Relaxed surfaces of K2HfO3 (Cmcm)

Miller indices refer to the conventional cell with roughly a = 10.3 Å, b = 7.0 Å, c = 5.9 Å. A slab's termination, or an adsorbate's site, needn't be the most stable one. Unless it was free, the lattice is the bulk crystal's, which may come from another functional.

A (110) slab (4 Hf, 8 K and 12 O atoms), relaxed in r2SCAN with the first 10 atoms held:
24
Lattice="5.8059 0 0 0 6.2661 0 0 0 26.966" pbc="T T F"
O 0 3.376 11.319
O 2.903 3.376 11.319
K 4.354 5.702 11.704
O 1.451 0.845 12.65
K 1.451 4.579 13.346
K 4.354 2.237 13.62
O 4.354 5.971 14.316
K 1.451 1.114 15.262
O 0 3.439 15.647
O 2.903 3.439 15.647
K 4.354 0.053 7.937
O 4.354 3.917 8.604
K 1.451 5.02 9.571
O 2.931 1.146 9.841
O 5.777 1.146 9.841
Hf 4.354 2.676 10.045
Hf 1.451 1.888 11.067
Hf 4.354 4.928 15.899
Hf 1.451 4.139 16.921
O 0.028 5.67 17.125
O 2.875 5.67 17.125
K 4.354 1.796 17.395
O 1.451 2.899 18.362
K 1.451 0.497 19.029

A (100) slab (4 Hf, 8 K and 12 O atoms), relaxed in r2SCAN with the first 8 atoms held:
24
Lattice="5.8059 0 0 0 7.075 0 0 0 24.1248" pbc="T T F"
O 0 0 10.814
O 2.903 0 10.814
K 1.451 2.543 11.173
K 4.354 4.532 11.173
K 4.354 0.995 12.952
K 1.451 6.08 12.952
O 0 3.537 13.31
O 2.903 3.537 13.31
K 1.451 2.299 7.857
K 4.354 4.776 7.857
O 0 0 8.181
O 2.903 0 8.181
O 4.354 2.578 9.371
O 1.451 4.497 9.371
Hf 4.354 0.671 9.454
Hf 1.451 6.404 9.454
Hf 1.451 2.867 14.671
Hf 4.354 4.208 14.671
O 1.451 0.959 14.754
O 4.354 6.116 14.754
O 0 3.537 15.944
O 2.903 3.537 15.944
K 4.354 1.239 16.268
K 1.451 5.836 16.268

A (311) slab (8 Hf, 16 K and 24 O atoms), relaxed in r2SCAN with the first 22 atoms held:
48
Lattice="8.5424 0 0 1.0162 9.0956 0 0 0 25.8849" pbc="T T F"
Hf 7.475 4.257 11.137
K 1.573 0.931 11.298
O 5.415 4.055 11.269
K 5.132 6.991 11.254
O 8.138 8.497 11.282
K 5.265 1.168 11.853
O 8.259 2.698 11.869
K 2.723 4.203 11.896
O 2.439 7.139 11.881
Hf 8.922 6.938 12.013
O 7.388 5.688 12.636
O 4.412 8.772 13.249
Hf 2.879 7.522 13.872
K 8.062 1.161 13.989
O 2.526 2.666 14.016
K 5.519 4.196 14.032
O 0.819 7.32 14.004
O 5.369 1.309 14.616
K 0.669 4.433 14.587
O 3.662 5.963 14.603
K 6.669 7.468 14.631
Hf 3.309 1.107 14.747
O 4.87 2.121 7.82
K 6.146 6.423 7.958
O 1.472 1.028 8.315
Hf 3.397 1.005 8.574
K 1.265 3.762 8.569
O 4.001 5.092 8.687
K 7.424 1.052 8.972
O 6.985 3.884 9.128
O 4.97 8.349 9.092
K 2.503 7.13 9.155
Hf 4.963 3.578 9.294
O 3.521 2.25 10.12
O 9.043 5.47 10.533
O 2.758 8.99 15.352
O 7.263 3.115 15.765
Hf 5.821 1.786 16.591
K 9.297 7.329 16.73
O 3.799 1.481 16.757
O 6.831 6.111 16.793
K 3.36 4.312 16.913
O 6.783 0.272 17.198
K 0.977 1.603 17.316
Hf 7.387 4.36 17.311
O 0.77 4.336 17.57
K 5.655 8.037 17.927
O 5.915 3.243 18.065

A (221) slab (8 Hf, 16 K and 24 O atoms), relaxed in r2SCAN with the first 20 atoms held:
48
Lattice="6.2661 0 0 2.2719 12.9975 0 0 0 27.0542" pbc="T T F"
K 3.959 10.42 11.449
O 5.099 5.496 11.548
O 2.89 2.224 11.593
Hf 4.353 3.624 12.039
Hf 3.635 6.689 12.406
O 2.89 4.817 12.898
O 5.099 8.089 12.852
K 6.301 12.891 12.997
K 7.424 9.559 13.16
O 5.421 2.922 13.435
O 2.567 12.578 13.619
K 6.83 5.941 13.894
K 1.687 2.609 14.057
O 2.89 7.411 14.202
O 5.099 10.683 14.157
Hf 4.353 8.811 14.648
Hf 3.635 11.876 15.015
O 2.827 0.279 15.461
O 2.89 10.004 15.506
K 4.03 5.08 15.606
K 6.301 1.933 7.724
O 4.657 0.18 8.576
O 2.237 2.379 8.73
K 2.945 9.031 8.905
O 5.346 9.913 8.984
Hf 6.41 11.461 9.491
Hf 3.54 1.52 9.789
O 5.116 2.725 10.26
K 6.294 7.805 10.445
K 1.187 4.153 10.506
O 7.809 10.778 10.61
O 5.241 12.602 10.595
O 2.571 7.484 11.032
K 0.548 0.667 11.257
K 5.168 1.835 15.797
O 5.417 8.016 16.022
O 6.445 4.722 16.445
O 2.747 2.898 16.46
K 6.801 11.347 16.548
K 1.695 7.695 16.609
O 2.873 12.775 16.794
Hf 2.176 0.983 17.265
Hf 1.579 4.039 17.564
O 2.643 5.587 18.07
K 5.044 6.468 18.149
O 3.48 0.124 18.324
O 1.059 2.323 18.478
K 5.681 0.569 19.33
